Relaxed structures: WS2 on MoS2

In the stack, the two sheets are strained by up to about 3% to share a cell.

The stack (Mo7S28W7), relaxed in r2SCAN+rVV10:
42
Lattice="8.3969 0 0 -4.1985 7.272 0 0 0 23.6361" pbc="T T F"
S 3.599 0.693 7
S 0.6 1.731 7
S 5.998 2.77 7
S 2.999 3.809 7
S 0 4.848 7
S -2.999 5.887 7
S 2.399 6.926 7
Mo -0.001 0 8.555
Mo 5.398 1.039 8.557
Mo 2.399 2.078 8.556
Mo -0.6 3.117 8.556
Mo 4.799 4.155 8.556
Mo 1.799 5.193 8.555
Mo -1.199 6.234 8.555
S 3.597 0.695 10.113
S 0.596 1.733 10.11
S 5.999 2.77 10.114
S 3 3.808 10.113
S 0.001 4.848 10.115
S -2.997 5.888 10.105
S 2.397 6.922 10.11
S 6.908 0.519 13.511
S 1.514 1.554 13.511
S 4.507 2.593 13.507
S -0.889 3.632 13.507
S 2.108 4.674 13.508
S -3.291 5.71 13.516
S -0.29 6.747 13.508
W 0.31 0.171 15.074
W 3.309 1.208 15.074
W 6.307 2.248 15.073
W 0.91 3.286 15.072
W 3.907 4.325 15.073
W -1.489 5.364 15.073
W 1.509 6.404 15.072
S 6.908 0.516 16.636
S 1.51 1.555 16.637
S 4.508 2.594 16.636
S -0.889 3.633 16.636
S 2.11 4.672 16.636
S -3.289 5.71 16.637
S -0.29 6.75 16.636
